Relaxed structures from a DFT study of the gas-phase reaction Al(CH3CH(CH3)O)(CH3)2 + Si(NH2)4 → Al(CH3CH(CH3)O)(CH3)(NH2) + Si(CH3)(NH2)3; second reactant: a molecular model of an amino group, surface modeled: silicon nitride

They can include metastable forms and fragments. Learned potentials proposed many of the starting structures.

A free molecule (8 H, 4 N and 1 Si atoms, singlet), relaxed in ωB97X-D3(BJ):
13
pbc="F F F"
N -0.172 1.047 -1.354
H -1.092 1.345 -1.642
H 0.448 0.951 -2.142
Si 0 0 0
N -1.099 0.667 1.143
H -1.288 0.175 2.002
H -1.141 1.666 1.273
N -0.432 -1.665 -0.022
H -1.404 -1.93 -0.032
H 0.136 -2.323 -0.533
N 1.703 -0.048 0.233
H 2.099 -0.687 0.905
H 2.241 0.802 0.17

A free molecule (1 Al, 4 C, 12 H, 1 N and 1 O atoms, singlet), relaxed in ωB97X-D3(BJ):
19
pbc="F F F"
Al -1.232 -0.414 0.454
C -3.169 -0.498 0.379
H -3.611 0.511 0.44
H -3.598 -1.102 1.195
H -3.509 -0.932 -0.576
C 1.559 1.583 0.125
H 0.97 2.489 0.337
H 2.588 1.888 -0.123
H 1.593 0.973 1.044
C 0.925 0.795 -1.019
H 0.923 1.438 -1.92
C 1.706 -0.476 -1.346
H 1.221 -1.021 -2.17
H 2.74 -0.242 -1.646
H 1.746 -1.144 -0.469
O -0.424 0.491 -0.731
N -0.33 -1.259 1.728
H 0.671 -1.272 1.846
H -0.769 -1.807 2.452

The products' complex (1 Al, 5 C, 21 H, 4 N, 1 O and 1 Si atoms, singlet), relaxed in ωB97X-D3(BJ):
33
pbc="F F F"
Al 0.038 -1.104 1.095
C 0.994 2.317 0.205
H -0.051 1.985 0.289
H 1.342 2.613 1.207
H 1.027 3.204 -0.447
C -0.464 -0.172 2.756
H 0.145 -0.498 3.619
H -0.362 0.925 2.683
H -1.516 -0.373 3.027
C -2.8 0.59 -0.248
H -2.631 0.789 0.822
H -2.406 1.444 -0.823
H -3.886 0.526 -0.422
C -2.088 -0.695 -0.672
H -2.522 -1.537 -0.092
C -2.294 -0.994 -2.154
H -1.772 -1.922 -2.433
H -3.363 -1.106 -2.4
H -1.885 -0.17 -2.763
O -0.705 -0.595 -0.407
N 1.888 -0.407 0.678
H 2.395 -1.225 0.347
H 2.299 -0.155 1.574
Si 2.024 0.947 -0.507
N 1.604 0.188 -1.971
H 1.836 0.627 -2.847
H 0.693 -0.258 -1.974
N 0.232 -2.896 1.243
H 0.121 -3.543 0.477
H 0.166 -3.397 2.115
N 3.627 1.523 -0.657
H 3.956 2.354 -0.195
H 4.359 1.015 -1.125

The reactants' complex (1 Al, 5 C, 21 H, 4 N, 1 O and 1 Si atoms, singlet), relaxed in ωB97X-D3(BJ):
33
pbc="F F F"
Al -1.299 0.307 -0.342
C -2.351 -1.247 -0.939
H -1.726 -2.111 -1.226
H -3.096 -1.59 -0.197
H -2.926 -0.972 -1.841
C -2.255 1.967 0.125
H -1.614 2.734 0.595
H -3.094 1.779 0.82
H -2.698 2.437 -0.772
C 1.823 1.509 -2.691
H 1.274 1.165 -3.58
H 2.357 2.439 -2.944
H 2.569 0.739 -2.43
C 0.858 1.717 -1.526
H 0.141 2.514 -1.81
C 1.594 2.176 -0.265
H 2.277 1.384 0.083
H 0.877 2.407 0.541
H 2.184 3.088 -0.451
O 0.159 0.515 -1.291
N 1.479 -1.637 0.198
H 1.228 -1.017 -0.57
H 2.126 -2.363 -0.062
Si 0.397 -1.824 1.489
N -0.904 -2.933 1.552
H -0.713 -3.893 1.797
H -1.639 -2.87 0.864
N -0.47 -0.248 1.445
H 0.169 0.515 1.654
H -1.201 -0.228 2.151
N 1.312 -2.151 2.887
H 0.907 -2.484 3.746
H 2.258 -1.825 2.991
